Relaxed crystal structures

Sr2FeRuO6 (P4/mbm), relaxed in r2SCAN+U:
{"group": "P4/mbm", "cell": {"a": 5.468, "c": 8.065}, "sites": [["Sr", "4f", 0, 0.5, 0.2278], ["Fe", "2a", 0, 0, 0], ["Ru", "2b", 0, 0, 0.5], ["O", "4e", 0, 0, 0.2608], ["O", "4g", 0.243, 0.743, 0], ["O", "4h", 0.304, 0.804, 0.5]]}

Sr2FeTaO6 (P4/mbm), relaxed in r2SCAN+U:
{"group": "P4/mbm", "cell": {"a": 5.557, "c": 8.113}, "sites": [["Sr", "4f", 0, 0.5, 0.2176], ["Fe", "2a", 0, 0, 0], ["Ta", "2b", 0, 0, 0.5], ["O", "4e", 0, 0, 0.26], ["O", "4g", 0.2454, 0.7454, 0], ["O", "4h", 0.302, 0.802, 0.5]]}

Ac2FeAlO6 (P4/mmm), relaxed in r2SCAN+U:
{"group": "P4/mmm", "cell": {"a": 3.926, "c": 15.673}, "sites": [["Ac", "1c", 0.5, 0.5, 0], ["Ac", "2h", 0.5, 0.5, 0.2549], ["Ac", "1d", 0.5, 0.5, 0.5], ["Fe", "2g", 0, 0, 0.1285], ["Al", "2g", 0, 0, 0.3791], ["O", "1a", 0, 0, 0], ["O", "4i", 0, 0.5, 0.1277], ["O", "2g", 0, 0, 0.259], ["O", "4i", 0, 0.5, 0.3783], ["O", "1b", 0, 0, 0.5]]}

Ba2FeTaO6 (P4/mmm), relaxed in r2SCAN+U:
{"group": "P4/mmm", "cell": {"a": 4, "c": 17.436}, "sites": [["Ba", "1c", 0.5, 0.5, 0], ["Ba", "2h", 0.5, 0.5, 0.2257], ["Ba", "1d", 0.5, 0.5, 0.5], ["Fe", "2g", 0, 0, 0.1093], ["Ta", "2g", 0, 0, 0.3754], ["O", "1a", 0, 0, 0], ["O", "4i", 0, 0.5, 0.1251], ["O", "2g", 0, 0, 0.2697], ["O", "4i", 0, 0.5, 0.3845], ["O", "1b", 0, 0, 0.5]]}

Pb2FeTaO6 (Amm2), relaxed in r2SCAN+U:
{"group": "Amm2", "cell": {"a": 16.473, "b": 5.626, "c": 5.659}, "sites": [["Pb", "2a", 0, 0, 0.5864], ["Pb", "4c", 0.2205, 0, 0.5368], ["Pb", "2b", 0.5, 0, 0.56], ["Fe", "4c", 0.118, 0, 0.0313], ["Ta", "4c", 0.371, 0, 0.029], ["O", "2a", 0, 0, 0.0049], ["O", "8f", 0.1292, 0.2564, 0.2653], ["O", "4c", 0.2579, 0, 0.0115], ["O", "8f", 0.3817, 0.2541, 0.2585], ["O", "2b", 0.5, 0, -0.0034]]}

Pb2FeVO6 (Amm2), relaxed in r2SCAN+U:
{"group": "Amm2", "cell": {"a": 15.679, "b": 5.634, "c": 5.743}, "sites": [["Pb", "2a", 0, 0, 0.575], ["Pb", "4c", 0.2323, 0, 0.536], ["Pb", "2b", 0.5, 0, 0.5478], ["Fe", "4c", 0.1228, 0, 0.0183], ["V", "4c", 0.3777, 0, 0.0464], ["O", "2a", 0, 0, -0.0116], ["O", "8f", 0.1346, 0.2573, 0.247], ["O", "4c", 0.2705, 0, -0.0229], ["O", "8f", 0.3849, 0.238, 0.2274], ["O", "2b", 0.5, 0, -0.0407]]}

Pb2FeVO6 (P4/mmm), relaxed in r2SCAN+U:
{"group": "P4/mmm", "cell": {"a": 3.863, "c": 16.293}, "sites": [["Pb", "1c", 0.5, 0.5, 0], ["Pb", "2h", 0.5, 0.5, 0.2343], ["Pb", "1d", 0.5, 0.5, 0.5], ["Fe", "2g", 0, 0, 0.119], ["V", "2g", 0, 0, 0.377], ["O", "1a", 0, 0, 0], ["O", "4i", 0, 0.5, 0.1353], ["O", "2g", 0, 0, 0.2715], ["O", "4i", 0, 0.5, 0.3846], ["O", "1b", 0, 0, 0.5]]}

Ra2FeTaO6 (P4/mmm), relaxed in r2SCAN+U:
{"group": "P4/mmm", "cell": {"a": 4.034, "c": 17.93}, "sites": [["Ra", "1c", 0.5, 0.5, 0], ["Ra", "2h", 0.5, 0.5, 0.228], ["Ra", "1d", 0.5, 0.5, 0.5], ["Fe", "2g", 0, 0, 0.107], ["Ta", "2g", 0, 0, 0.3768], ["O", "1a", 0, 0, 0], ["O", "4i", 0, 0.5, 0.1239], ["O", "2g", 0, 0, 0.2742], ["O", "4i", 0, 0.5, 0.3846], ["O", "1b", 0, 0, 0.5]]}

Sr2FeTaO6 (P4/mmm), relaxed in r2SCAN+U:
{"group": "P4/mmm", "cell": {"a": 3.942, "c": 16.795}, "sites": [["Sr", "1c", 0.5, 0.5, 0], ["Sr", "2h", 0.5, 0.5, 0.2185], ["Sr", "1d", 0.5, 0.5, 0.5], ["Fe", "2g", 0, 0, 0.1128], ["Ta", "2g", 0, 0, 0.374], ["O", "1a", 0, 0, 0], ["O", "4i", 0, 0.5, 0.127], ["O", "2g", 0, 0, 0.2636], ["O", "4i", 0, 0.5, 0.3859], ["O", "1b", 0, 0, 0.5]]}

Ra2FeTaO6 (P4/mmm), relaxed in PBE+U:
{"group": "P4/mmm", "cell": {"a": 4.059, "c": 18.153}, "sites": [["Ra", "1c", 0.5, 0.5, 0], ["Ra", "2h", 0.5, 0.5, 0.2271], ["Ra", "1d", 0.5, 0.5, 0.5], ["Fe", "2g", 0, 0, 0.1064], ["Ta", "2g", 0, 0, 0.3776], ["O", "1a", 0, 0, 0], ["O", "4i", 0, 0.5, 0.1237], ["O", "2g", 0, 0, 0.2753], ["O", "4i", 0, 0.5, 0.3854], ["O", "1b", 0, 0, 0.5]]}
